Relaxed surfaces of WIn6O12 (R-3)

Miller indices refer to the conventional cell with roughly a = 9.5 Å, c = 9.0 Å. A slab's termination, or an adsorbate's site, needn't be the most stable one. Unless it was free, the lattice is the bulk crystal's, which may come from another functional.

A (0001) slab (24 In, 48 O and 4 W atoms), relaxed in r2SCAN:
76
Lattice="9.5173 0 0 4.7587 8.2423 0 0 0 25.8165" pbc="T T F"
O 1.631 0.022 7.377
O 8.683 1.401 7.377
O 3.962 6.819 7.377
O 10.709 3.963 7.825
O 7.595 5.229 7.825
O 10.248 7.292 7.825
W 0 0 8.192
In 8.739 3.414 8.296
In 11.708 5.861 8.296
In 8.105 7.209 8.296
In 6.099 0.838 8.721
In 2.435 2.541 8.721
In 5.742 4.863 8.721
O 3.857 1.018 8.861
O 6.707 2.832 8.861
O 3.711 4.393 8.861
O 10.154 1.544 9.481
O 5.778 6.919 9.481
O 12.621 8.021 9.481
O 8.758 4.065 10.376
O 11.135 5.552 10.376
O 8.659 6.868 10.376
O 5.862 1.093 10.886
O 2.775 2.619 10.886
O 5.64 4.529 10.886
In 3.855 0.716 11.195
In 6.969 2.981 11.195
In 3.451 4.545 11.195
W 9.517 5.495 11.469
In 10.358 2.03 11.587
In 6.096 6.499 11.587
In 12.097 7.956 11.587
O 1.982 0.187 11.975
O 8.364 1.623 11.975
O 3.93 6.432 11.975
O 10.4 4.16 12.493
O 7.92 5.398 12.493
O 10.232 6.927 12.493
O 4.044 1.316 13.324
O 6.356 2.844 13.324
O 3.876 4.082 13.324
O 10.346 1.811 13.841
O 5.912 6.619 13.841
O 12.294 8.055 13.841
In 2.179 0.287 14.23
In 8.18 1.744 14.23
In 3.918 6.212 14.23
W 4.759 2.747 14.347
In 10.825 3.697 14.622
In 7.307 5.261 14.622
In 10.421 7.526 14.622
O 8.636 3.713 14.931
O 11.501 5.623 14.931
O 8.414 7.149 14.931
O 5.617 1.375 15.44
O 3.141 2.69 15.44
O 5.518 4.177 15.44
O 1.655 0.221 16.336
O 8.498 1.323 16.336
O 4.122 6.698 16.336
O 10.565 3.849 16.955
O 7.569 5.411 16.955
O 10.419 7.224 16.955
In 8.534 3.379 17.096
In 11.841 5.701 17.096
In 8.177 7.404 17.096
In 6.171 1.033 17.52
In 2.568 2.381 17.52
In 5.537 4.828 17.52
W 0 0 17.625
O 4.028 0.95 17.992
O 6.681 3.014 17.992
O 3.567 4.279 17.992
O 10.314 1.423 18.44
O 5.593 6.841 18.44
O 12.645 8.22 18.44

A (3-1-21) slab (24 In, 48 O and 4 W atoms), relaxed in r2SCAN:
76
Lattice="6.2527 0 0 2.9718 12.7229 0 0 0 27.284" pbc="T T F"
O 5.867 4.292 7.397
O 5.157 9.048 8.371
O 4.905 12.712 8.479
O 2.115 7.35 8.606
O 5.357 1.809 8.721
O 1.586 2.876 8.761
W 6.183 3.639 8.946
In 3.268 1.551 9.034
In 5.828 10.835 9.183
In 6.389 7.508 9.298
In 2.89 5.57 9.411
In 3.031 12.716 9.368
In 3.309 8.801 9.549
O 4.249 3.993 9.565
O 6.899 5.32 9.661
O 7.243 12.262 9.749
O 4.485 7.003 10.031
O 3.877 10.776 10.134
O 7.211 9.375 10.199
O 3.168 1.787 11.102
O 6.294 3.238 11.159
O 0.067 0.272 11.482
O 2.816 5.394 11.507
O 2.899 8.582 11.714
In 4.142 3.556 11.845
O 6.651 7.263 11.84
In 4.264 0.106 12.008
In 4.241 6.917 12.139
In 1.277 1.751 12.206
In 7.135 5.038 12.193
W 7.267 9.014 12.195
In 3.855 11.011 12.277
O 5.551 9.64 12.41
O 7.947 10.85 12.461
O 5.132 5.088 12.913
O 5.334 12.598 12.87
O 2.136 3.36 13.124
O 4.867 1.965 13.292
O 7.638 8.714 13.992
O 4.117 7.319 14.16
O 7.373 5.591 14.371
O 3.89 10.805 14.414
O 7.531 12.552 14.823
O 0.702 1.039 14.874
In 5.37 12.391 15.007
W 5.238 1.665 15.089
In 2.011 3.763 15.145
In 5.37 5.641 15.091
In 4.976 8.928 15.078
In 8.242 10.574 15.276
O 5.854 3.416 15.444
In 2.111 7.124 15.439
O 3.354 2.097 15.57
O 3.436 5.285 15.777
O 6.186 10.407 15.802
O 6.212 7.441 16.125
O 3.084 8.892 16.182
O 5.295 1.304 17.085
O 5.348 12.626 17.15
O 1.767 3.676 17.253
O 8.234 11.14 17.535
O 5.606 5.359 17.623
In 2.944 1.879 17.735
O 2.004 6.686 17.719
In 3.363 5.109 17.873
In 6.193 10.686 17.916
In 6.116 3.171 17.986
In 3.396 12.567 18.101
W 6.323 7.04 18.338
In 2.984 9.128 18.25
O 4.666 7.803 18.523
O 7.148 8.87 18.563
O 4.137 3.329 18.678
O 4.319 10.69 18.805
O 1.096 1.631 18.913
O 6.639 6.388 19.887
